Relaxed structures: Fm-3m Co2MnSi(110) on Fm-3m Au(110)

1 cell of Co2MnSi(110) on 2 of Au(110), with [1-10] along [001]; the film is strained by +4.3% and +4.3% in the plane and −4.8% along its normal. The learned potential PET-MAD placed the film on the substrate, for up to three pairs of terminations. DFT then relaxed up to 6 Å on each side of the interface, with the rest of the substrate held and the rest of the film rigid, and the same atoms of each slab alone.

The interface (16 Au, 12 Co, 6 Mn and 6 Si atoms), relaxed in r2SCAN+rVV10:
40
Lattice="0 4.1116 0 -5.8147 0 0 0 0 34.56" pbc="T T F"
Au -4.355 2.052 6.508
Au -1.448 2.052 6.508
Au -5.81 4.108 7.767
Au -2.903 4.108 7.767
Au -4.357 2.054 9.351
Au -1.45 2.054 9.351
Au -5.813 0.001 10.765
Au -2.906 0.001 10.765
Au -4.356 2.054 12.226
Au -1.455 2.054 12.226
Au -5.812 0.003 13.656
Au -2.905 4.111 13.689
Au -4.36 2.068 15.15
Au -1.449 2.069 15.149
Au -5.811 3.998 16.533
Au -2.903 0.208 16.594
Mn -5.81 1.519 18.587
Co -4.288 3.52 18.632
Co -1.518 3.52 18.632
Si -2.903 1.493 18.802
Si -5.81 3.531 20.537
Co -4.357 1.475 20.575
Co -1.449 1.475 20.575
Mn -2.903 3.532 20.597
Mn -5.81 1.484 22.502
Si -2.903 1.479 22.505
Co -4.389 3.537 22.489
Co -1.417 3.537 22.489
Co -4.356 1.474 24.422
Co -1.449 1.474 24.422
Si -5.81 3.53 24.422
Mn -2.903 3.53 24.422
Mn -5.81 1.474 26.298
Si -2.903 1.474 26.298
Co -4.356 3.53 26.298
Co -1.449 3.53 26.298
Co -4.356 1.474 28.174
Co -1.449 1.474 28.174
Si -5.81 3.53 28.174
Mn -2.903 3.53 28.174

The strained slab of Fm-3m Co2MnSi(110) alone (12 Co, 6 Mn and 6 Si atoms), relaxed in r2SCAN+rVV10:
24
Lattice="0 4.1116 0 -5.8147 0 0 0 0 22.4" pbc="T T F"
Mn -5.809 1.532 6.333
Co -4.266 3.587 6.356
Co -1.537 3.587 6.356
Si -2.901 1.531 6.501
Si -5.809 3.587 8.246
Co -4.355 1.532 8.303
Co -1.447 1.532 8.303
Mn -2.901 3.587 8.324
Mn -5.809 1.532 10.221
Si -2.901 1.532 10.22
Co -4.39 3.587 10.215
Co -1.413 3.587 10.215
Co -4.355 1.532 12.138
Co -1.448 1.532 12.138
Si -5.809 3.587 12.138
Mn -2.901 3.587 12.138
Mn -5.809 1.532 14.014
Si -2.901 1.532 14.014
Co -4.355 3.587 14.014
Co -1.448 3.587 14.014
Co -4.355 1.532 15.891
Co -1.448 1.532 15.891
Si -5.809 3.587 15.891
Mn -2.901 3.587 15.891
